Relaxed structures from a DFT study of dicobalt hexacarbonyl tert-butylacetylene adsorbed on hydroxylated anatase TiO2(001), with 4.7 terminal OH per nm²

They can include metastable forms and reference structures, such as a clean host or a free molecule. Learned potentials proposed many of the starting structures, and made any amorphous part.

A slab (C12Co2H22O84Ti36), relaxed in r2SCAN+rVV10 with the first 63 atoms held:
156
Lattice="11.3252 0 0 0 11.3252 0 0 0 36" pbc="T T F"
H 8.209 0.358 5
H 1.219 0.565 5.51
H 5.074 3.08 5.616
O 7.602 0.597 5.709
H 11.316 2.146 5.725
O 0.296 0.587 5.818
O 3.492 0.589 5.821
H 3.692 1.567 5.768
H 7.426 2.144 5.76
O 11.254 3.138 5.788
O 4.137 3.077 5.883
O 7.269 3.125 5.881
O 0.017 5.879 6.621
O 3.733 5.895 6.627
O 7.56 5.909 6.598
O 11.28 9.149 6.622
O 3.805 9.166 6.598
O 7.571 9.197 6.658
Ti 11.31 4.165 7.205
Ti 3.755 10.856 7.22
Ti 7.536 10.867 7.233
Ti 3.772 4.221 7.28
Ti 7.527 4.213 7.252
Ti 11.322 10.812 7.269
Ti -0.001 7.499 7.414
Ti 3.772 7.538 7.405
Ti 7.549 7.511 7.417
O 9.453 11.131 7.65
O 5.666 11.151 7.643
O 1.909 3.917 7.657
O 9.411 4.004 7.693
O 5.644 4.198 7.778
O 5.663 7.532 7.775
O 9.434 7.519 7.785
O 1.884 7.566 7.78
O 1.871 10.9 7.752
O 3.765 3.738 9.233
O 7.541 3.722 9.218
O 11.323 3.737 9.187
O 7.551 11.246 9.197
O 11.315 11.25 9.237
O 3.781 11.277 9.204
O 3.774 7.502 9.328
O 7.546 7.479 9.333
O 11.324 7.494 9.337
Ti 1.874 3.714 9.639
Ti 9.431 3.734 9.633
Ti 5.655 11.305 9.639
Ti 9.438 11.298 9.65
Ti 5.659 3.75 9.663
Ti 1.887 7.501 9.727
Ti 5.658 7.518 9.728
Ti 9.437 7.51 9.728
Ti 1.89 11.271 9.658
O 1.877 1.839 10.058
O 5.665 1.846 10.059
O 9.434 1.844 10.06
O 1.883 5.615 10.093
O 5.657 5.631 10.125
O 9.435 5.617 10.103
O 1.894 9.389 10.119
O 5.66 9.404 10.093
O 9.427 9.398 10.096
O 5.639 11.29 11.609
O 9.44 11.294 11.637
O 1.873 3.718 11.669
O 5.658 3.72 11.693
O 9.433 3.723 11.679
O 1.889 7.507 11.685
O 5.66 7.522 11.697
O 9.423 7.512 11.682
O 1.88 11.294 11.653
Ti 1.885 9.41 12.037
Ti 5.649 9.411 12.03
Ti 9.428 9.414 12.028
Ti 5.649 1.831 12.086
Ti 1.878 1.856 12.105
Ti 9.43 1.865 12.095
Ti 1.891 5.599 12.106
Ti 5.662 5.589 12.12
Ti 9.431 5.604 12.121
O 3.767 9.421 12.438
O 7.54 9.426 12.421
O 11.319 9.386 12.423
O 3.756 1.84 12.54
O 7.549 1.809 12.508
O 11.312 1.809 12.546
O 0.002 5.596 12.537
O 3.78 5.619 12.531
O 7.54 5.605 12.558
O 5.667 1.476 13.99
O 1.907 5.905 14.034
O 9.44 5.917 14.044
O 9.431 9.402 13.981
O 1.879 9.457 13.987
O 5.651 9.47 13.983
O 1.869 1.712 14.096
O 9.411 1.711 14.09
O 5.641 5.813 14.093
Ti 7.536 9.418 14.336
Ti 11.32 9.401 14.334
Ti 3.762 9.453 14.36
Ti 0 1.435 14.521
Ti 3.781 1.443 14.52
Ti 7.544 1.401 14.479
Ti 0.01 6.062 14.5
Ti 3.781 6.103 14.506
Ti 7.551 6.068 14.535
O 0.032 7.775 15.11
O 3.775 7.78 15.105
O 7.512 7.782 15.115
O 7.585 11.06 15.135
O 11.28 11.09 15.092
O 3.745 11.08 15.159
O 4.024 2.526 15.898
O 7.23 2.533 15.897
O 0.052 5.015 15.908
H 3.871 3.511 16.005
H 0.01 4.021 16.021
O 3.669 5.058 16.019
O 7.626 5.091 15.997
O 11.25 2.465 16.055
H 7.584 4.1 16.062
H 6.301 2.531 16.188
H 9.468 7.81 16.533
H 10.602 2.206 16.724
H 3.024 5.332 16.688
H 6.676 8.794 17.309
O 1.754 9.566 17.261
O 9.414 0.582 17.608
C 9.588 8.004 17.584
C 0.743 9.508 17.794
O 1.831 6.441 18.019
C 9.795 10.891 17.984
H 6.956 6.462 18.23
C 6.717 9.223 18.312
H 7.157 10.22 18.252
O 9.445 4.35 18.38
C 0.771 6.66 18.398
C 9.808 5.407 18.616
Co 10.481 9.41 18.598
C 8.917 8.201 18.72
H 5.695 9.325 18.683
Co 10.459 6.992 18.993
C 6.894 6.903 19.227
C 7.519 8.307 19.251
H 5.842 6.97 19.513
H 7.399 6.241 19.933
C 10.717 9.88 20.299
C 7.492 8.868 20.671
H 7.877 9.889 20.694
C 10.507 6.912 20.776
H 6.467 8.883 21.046
H 8.092 8.259 21.349
O 10.868 10.172 21.393
O 10.527 6.846 21.917

A slab (C12Co2H22O84Ti36), relaxed in r2SCAN+rVV10 with the first 63 atoms held:
156
Lattice="11.3252 0 0 0 11.3252 0 0 0 36" pbc="T T F"
H 8.209 0.358 5
H 1.219 0.565 5.51
H 5.074 3.08 5.616
O 7.602 0.597 5.709
H 11.316 2.146 5.725
O 0.296 0.587 5.818
O 3.492 0.589 5.821
H 3.692 1.567 5.768
H 7.426 2.144 5.76
O 11.254 3.138 5.788
O 4.137 3.077 5.883
O 7.269 3.125 5.881
O 0.017 5.879 6.621
O 3.733 5.895 6.627
O 7.56 5.909 6.598
O 11.28 9.149 6.622
O 3.805 9.166 6.598
O 7.571 9.197 6.658
Ti 11.31 4.165 7.205
Ti 3.755 10.856 7.22
Ti 7.536 10.867 7.233
Ti 3.772 4.221 7.28
Ti 7.527 4.213 7.252
Ti 11.322 10.812 7.269
Ti -0.001 7.499 7.414
Ti 3.772 7.538 7.405
Ti 7.549 7.511 7.417
O 9.453 11.131 7.65
O 5.666 11.151 7.643
O 1.909 3.917 7.657
O 9.411 4.004 7.693
O 5.644 4.198 7.778
O 5.663 7.532 7.775
O 9.434 7.519 7.785
O 1.884 7.566 7.78
O 1.871 10.9 7.752
O 3.765 3.738 9.233
O 7.541 3.722 9.218
O 11.323 3.737 9.187
O 7.551 11.246 9.197
O 11.315 11.25 9.237
O 3.781 11.277 9.204
O 3.774 7.502 9.328
O 7.546 7.479 9.333
O 11.324 7.494 9.337
Ti 1.874 3.714 9.639
Ti 9.431 3.734 9.633
Ti 5.655 11.305 9.639
Ti 9.438 11.298 9.65
Ti 5.659 3.75 9.663
Ti 1.887 7.501 9.727
Ti 5.658 7.518 9.728
Ti 9.437 7.51 9.728
Ti 1.89 11.271 9.658
O 1.877 1.839 10.058
O 5.665 1.846 10.059
O 9.434 1.844 10.06
O 1.883 5.615 10.093
O 5.657 5.631 10.125
O 9.435 5.617 10.103
O 1.894 9.389 10.119
O 5.66 9.404 10.093
O 9.427 9.398 10.096
O 5.641 11.29 11.609
O 9.441 11.294 11.637
O 1.875 3.718 11.669
O 5.66 3.72 11.693
O 9.435 3.723 11.679
O 1.891 7.507 11.685
O 5.661 7.522 11.697
O 9.424 7.512 11.682
O 1.883 11.294 11.653
Ti 1.887 9.41 12.037
Ti 5.651 9.411 12.03
Ti 9.429 9.414 12.028
Ti 5.651 1.832 12.086
Ti 1.88 1.856 12.105
Ti 9.431 1.865 12.095
Ti 1.892 5.599 12.107
Ti 5.664 5.589 12.12
Ti 9.432 5.604 12.121
O 3.769 9.421 12.439
O 7.541 9.426 12.422
O 11.32 9.386 12.423
O 3.758 1.841 12.54
O 7.551 1.81 12.508
O 11.314 1.809 12.545
O 0.003 5.596 12.537
O 3.781 5.618 12.531
O 7.541 5.606 12.559
O 5.669 1.476 13.99
O 1.908 5.903 14.035
O 9.441 5.915 14.045
O 9.433 9.404 13.981
O 1.88 9.456 13.986
O 5.653 9.469 13.984
O 1.871 1.711 14.095
O 9.414 1.709 14.09
O 5.643 5.814 14.094
Ti 7.538 9.418 14.337
Ti 11.321 9.401 14.333
Ti 3.764 9.452 14.36
Ti 0.003 1.435 14.52
Ti 3.783 1.442 14.52
Ti 7.546 1.401 14.479
Ti 0.011 6.061 14.5
Ti 3.782 6.101 14.506
Ti 7.552 6.068 14.537
O 0.032 7.774 15.107
O 3.776 7.779 15.104
O 7.516 7.783 15.116
O 7.588 11.061 15.136
O 11.283 11.09 15.092
O 3.747 11.079 15.159
O 4.025 2.525 15.898
O 7.234 2.533 15.898
O 0.051 5.017 15.911
H 3.872 3.51 16.006
H 0.012 4.023 16.023
O 3.67 5.057 16.02
O 7.625 5.093 15.998
O 11.256 2.466 16.052
H 7.586 4.102 16.065
H 6.306 2.532 16.189
H 9.477 7.806 16.545
H 10.616 2.2 16.727
H 3.027 5.329 16.691
O 1.79 9.522 17.242
H 6.698 8.802 17.317
O 9.466 0.583 17.625
C 9.605 8.004 17.595
C 0.781 9.477 17.78
C 9.847 10.89 17.994
O 1.832 6.398 18.053
H 7.205 10.247 18.216
H 6.952 6.495 18.294
C 6.752 9.258 18.308
O 9.413 4.359 18.394
C 0.773 6.632 18.425
C 9.79 5.411 18.631
Co 10.525 9.401 18.599
C 8.941 8.22 18.732
H 5.734 9.386 18.683
Co 10.462 6.987 19.009
C 6.904 6.961 19.281
C 7.547 8.357 19.267
H 5.855 7.048 19.572
H 7.406 6.309 19.999
C 10.79 9.867 20.297
C 7.536 8.954 20.671
H 7.934 9.971 20.666
C 10.495 6.909 20.793
H 6.514 8.992 21.053
H 8.133 8.356 21.361
O 10.961 10.154 21.389
O 10.501 6.842 21.934

A slab (C12Co2H22O84Ti36), relaxed in r2SCAN+rVV10 with the first 63 atoms held:
156
Lattice="11.3252 0 0 0 11.3252 0 0 0 36" pbc="T T F"
H 8.209 0.358 5
H 1.219 0.565 5.51
H 5.074 3.08 5.616
O 7.602 0.597 5.709
H 11.316 2.146 5.725
O 0.296 0.587 5.818
O 3.492 0.589 5.821
H 3.692 1.567 5.768
H 7.426 2.144 5.76
O 11.254 3.138 5.788
O 4.137 3.077 5.883
O 7.269 3.125 5.881
O 0.017 5.879 6.621
O 3.733 5.895 6.627
O 7.56 5.909 6.598
O 11.28 9.149 6.622
O 3.805 9.166 6.598
O 7.571 9.197 6.658
Ti 11.31 4.165 7.205
Ti 3.755 10.856 7.22
Ti 7.536 10.867 7.233
Ti 3.772 4.221 7.28
Ti 7.527 4.213 7.252
Ti 11.322 10.812 7.269
Ti -0.001 7.499 7.414
Ti 3.772 7.538 7.405
Ti 7.549 7.511 7.417
O 9.453 11.131 7.65
O 5.666 11.151 7.643
O 1.909 3.917 7.657
O 9.411 4.004 7.693
O 5.644 4.198 7.778
O 5.663 7.532 7.775
O 9.434 7.519 7.785
O 1.884 7.566 7.78
O 1.871 10.9 7.752
O 3.765 3.738 9.233
O 7.541 3.722 9.218
O 11.323 3.737 9.187
O 7.551 11.246 9.197
O 11.315 11.25 9.237
O 3.781 11.277 9.204
O 3.774 7.502 9.328
O 7.546 7.479 9.333
O 11.324 7.494 9.337
Ti 1.874 3.714 9.639
Ti 9.431 3.734 9.633
Ti 5.655 11.305 9.639
Ti 9.438 11.298 9.65
Ti 5.659 3.75 9.663
Ti 1.887 7.501 9.727
Ti 5.658 7.518 9.728
Ti 9.437 7.51 9.728
Ti 1.89 11.271 9.658
O 1.877 1.839 10.058
O 5.665 1.846 10.059
O 9.434 1.844 10.06
O 1.883 5.615 10.093
O 5.657 5.631 10.125
O 9.435 5.617 10.103
O 1.894 9.389 10.119
O 5.66 9.404 10.093
O 9.427 9.398 10.096
O 5.657 11.287 11.606
O 9.436 11.297 11.638
O 1.873 3.721 11.673
O 5.675 3.721 11.693
O 9.428 3.724 11.677
O 1.888 7.511 11.671
O 5.659 7.517 11.7
O 9.435 7.51 11.687
O 1.889 11.293 11.657
Ti 1.891 9.411 12.04
Ti 5.665 9.409 12.03
Ti 9.427 9.416 12.03
Ti 5.66 1.827 12.086
Ti 1.888 1.857 12.111
Ti 9.433 1.867 12.098
Ti 1.879 5.608 12.094
Ti 5.675 5.585 12.122
Ti 9.429 5.601 12.12
O 3.775 9.416 12.436
O 7.547 9.403 12.43
O 11.324 9.396 12.423
O 3.77 1.846 12.53
O 7.558 1.814 12.519
O 3.779 5.613 12.525
O 11.322 5.593 12.53
O 11.314 1.812 12.55
O 7.542 5.625 12.57
O 5.67 1.434 13.981
O 1.892 6.029 13.989
O 1.885 9.393 13.997
O 9.436 9.437 13.976
O 5.665 9.481 13.981
O 1.887 1.694 14.082
O 9.421 1.733 14.104
O 5.638 5.76 14.117
O 9.451 5.863 14.06
Ti 11.318 9.41 14.331
Ti 3.781 9.424 14.352
Ti 7.544 9.405 14.359
Ti 3.788 1.414 14.511
Ti 7.545 1.396 14.493
Ti 11.316 1.441 14.524
Ti 0.002 6.085 14.493
Ti 3.779 6.077 14.467
Ti 7.558 6.051 14.564
O 3.832 7.757 15.094
O 7.536 7.771 15.128
O 11.292 7.787 15.124
O 0.009 11.094 15.095
O 7.605 11.06 15.141
O 3.719 11.056 15.15
O 4.062 2.473 15.914
O 7.171 2.509 15.905
O 3.391 4.95 15.884
O 0.22 5.035 15.902
O 0.008 2.484 16.046
H 3.848 3.449 15.979
H 0.076 4.054 16.037
O 7.639 5.044 15.994
H 7.556 4.055 16.062
H 2.44 4.924 16.093
H 6.231 2.507 16.166
H 1.879 7.906 16.55
H 0.489 2.128 16.806
H 10.406 8.972 17.249
O 5.477 9.64 17.318
O 1.741 0.664 17.632
C 1.979 8.106 17.603
C 4.46 9.596 17.839
O 5.433 6.489 17.97
C 2.163 10.988 18.003
H 10.621 6.629 18.168
H 10.882 10.387 18.213
C 10.428 9.396 18.255
C 4.406 6.721 18.41
O 1.637 4.491 18.594
Co 2.858 9.516 18.623
H 9.398 9.51 18.599
C 1.276 8.33 18.718
C 2.063 5.537 18.784
Co 2.782 7.105 19.056
C 10.534 7.073 19.162
C 11.191 8.462 19.209
H 9.473 7.163 19.406
H 10.996 6.401 19.887
C 3.086 10.011 20.319
C 11.141 9.017 20.631
H 0.224 10.028 20.671
C 2.889 7.084 20.837
H 10.109 9.052 20.984
H 0.388 8.39 21.317
O 3.233 10.327 21.406
O 2.944 7.057 21.978

A slab (C12Co2H22O84Ti36), relaxed in r2SCAN+rVV10 with the first 63 atoms held:
156
Lattice="11.3252 0 0 0 11.3252 0 0 0 36" pbc="T T F"
H 8.209 0.358 5
H 1.219 0.565 5.51
H 5.074 3.08 5.616
O 7.602 0.597 5.709
H 11.316 2.146 5.725
O 0.296 0.587 5.818
O 3.492 0.589 5.821
H 3.692 1.567 5.768
H 7.426 2.144 5.76
O 11.254 3.138 5.788
O 4.137 3.077 5.883
O 7.269 3.125 5.881
O 0.017 5.879 6.621
O 3.733 5.895 6.627
O 7.56 5.909 6.598
O 11.28 9.149 6.622
O 3.805 9.166 6.598
O 7.571 9.197 6.658
Ti 11.31 4.165 7.205
Ti 3.755 10.856 7.22
Ti 7.536 10.867 7.233
Ti 3.772 4.221 7.28
Ti 7.527 4.213 7.252
Ti 11.322 10.812 7.269
Ti -0.001 7.499 7.414
Ti 3.772 7.538 7.405
Ti 7.549 7.511 7.417
O 9.453 11.131 7.65
O 5.666 11.151 7.643
O 1.909 3.917 7.657
O 9.411 4.004 7.693
O 5.644 4.198 7.778
O 5.663 7.532 7.775
O 9.434 7.519 7.785
O 1.884 7.566 7.78
O 1.871 10.9 7.752
O 3.765 3.738 9.233
O 7.541 3.722 9.218
O 11.323 3.737 9.187
O 7.551 11.246 9.197
O 11.315 11.25 9.237
O 3.781 11.277 9.204
O 3.774 7.502 9.328
O 7.546 7.479 9.333
O 11.324 7.494 9.337
Ti 1.874 3.714 9.639
Ti 9.431 3.734 9.633
Ti 5.655 11.305 9.639
Ti 9.438 11.298 9.65
Ti 5.659 3.75 9.663
Ti 1.887 7.501 9.727
Ti 5.658 7.518 9.728
Ti 9.437 7.51 9.728
Ti 1.89 11.271 9.658
O 1.877 1.839 10.058
O 5.665 1.846 10.059
O 9.434 1.844 10.06
O 1.883 5.615 10.093
O 5.657 5.631 10.125
O 9.435 5.617 10.103
O 1.894 9.389 10.119
O 5.66 9.404 10.093
O 9.427 9.398 10.096
O 5.642 11.287 11.605
O 9.434 11.295 11.639
O 1.874 3.72 11.67
O 5.66 3.721 11.692
O 9.432 3.724 11.678
O 1.881 7.512 11.673
O 5.661 7.517 11.7
O 9.431 7.509 11.686
O 1.89 11.295 11.656
Ti 1.89 9.413 12.04
Ti 5.651 9.409 12.03
Ti 9.427 9.414 12.03
Ti 5.651 1.827 12.084
Ti 1.885 1.86 12.109
Ti 9.43 1.864 12.098
Ti 1.884 5.608 12.094
Ti 5.662 5.585 12.121
Ti 9.436 5.6 12.123
O 3.77 9.408 12.442
O 7.542 9.414 12.424
O 11.321 9.401 12.423
O 3.761 1.844 12.538
O 7.549 1.817 12.507
O 11.316 1.81 12.55
O 3.777 5.622 12.525
O 11.324 5.591 12.533
O 7.54 5.609 12.567
O 5.668 1.43 13.977
O 1.897 6.008 13.992
O 1.881 9.429 13.994
O 9.431 9.398 13.979
O 5.657 9.483 13.98
O 1.879 1.723 14.098
O 9.411 1.713 14.09
O 5.628 5.764 14.112
O 9.453 5.878 14.062
Ti 7.537 9.398 14.342
Ti 11.322 9.415 14.331
Ti 3.776 9.434 14.368
Ti 0.002 1.447 14.522
Ti 3.787 1.423 14.521
Ti 7.543 1.388 14.477
Ti 7.55 6.035 14.54
Ti 0.015 6.084 14.498
Ti 3.772 6.093 14.489
O 3.801 7.772 15.115
O 7.499 7.753 15.099
O 11.323 7.788 15.119
O 7.608 11.052 15.126
O 11.289 11.098 15.093
O 3.719 11.067 15.162
O 4.09 2.497 15.903
O 7.18 2.493 15.905
O 0.224 5.048 15.919
O 3.424 4.972 15.913
O 11.268 2.506 16.032
H 3.868 3.472 15.98
H 7.55 4.034 16.037
H 0.079 4.064 16.039
O 7.631 5.026 15.977
H 6.237 2.499 16.157
H 2.495 4.979 16.2
H 9.428 7.933 16.513
H 10.703 2.21 16.759
H 0.913 8.963 17.207
O 5.833 9.635 17.289
O 9.532 0.687 17.627
C 9.331 8.127 17.566
C 6.847 9.593 17.818
C 9.125 11.003 17.999
O 5.819 6.527 18.085
H 0.69 6.637 18.145
H 0.427 10.389 18.147
C 0.885 9.401 18.207
O 9.67 4.513 18.371
C 6.881 6.739 18.445
C 9.24 5.543 18.617
H 1.914 9.526 18.552
Co 8.445 9.519 18.605
C 10.036 8.339 18.683
Co 8.54 7.101 19.005
C 0.777 7.087 19.137
C 0.122 8.477 19.17
H 1.837 7.178 19.385
H 0.311 6.42 19.863
C 8.216 9.966 20.312
C 0.176 9.046 20.586
H 11.095 10.058 20.615
C 8.521 7.011 20.788
H 1.209 9.083 20.937
H 10.929 8.428 21.281
O 8.07 10.245 21.41
O 8.53 6.939 21.928

The free adsorbate (C12Co2H10O6), relaxed in r2SCAN+rVV10:
30
C12Co2H10O6
C -2.149 -1.336 0.154
C -1.503 0.057 0.194
C -2.297 1.002 -0.721
C -1.527 0.589 1.626
C -0.102 -0.05 -0.333
C 0.587 -0.248 -1.467
Co 1.417 -1.26 -0.03
C 1.478 -1.318 1.752
O 1.505 -1.37 2.893
C 3.078 -1.592 -0.59
O 4.138 -1.801 -0.957
C 0.713 -2.819 -0.395
O 0.267 -3.838 -0.656
Co 1.45 1.151 -0.437
C 0.7 2.596 -1.073
O 0.237 3.553 -1.497
C 1.71 1.646 1.253
O 1.873 1.951 2.342
C 3.024 1.292 -1.271
O 4.013 1.382 -1.835
H -3.196 -1.261 0.453
H -1.645 -2.018 0.839
H -2.109 -1.761 -0.851
H -2.285 0.65 -1.753
H -3.334 1.049 -0.385
H -1.889 2.012 -0.694
H -0.95 -0.051 2.295
H -1.114 1.597 1.673
H -2.554 0.624 1.993
H 0.461 -0.426 -2.523
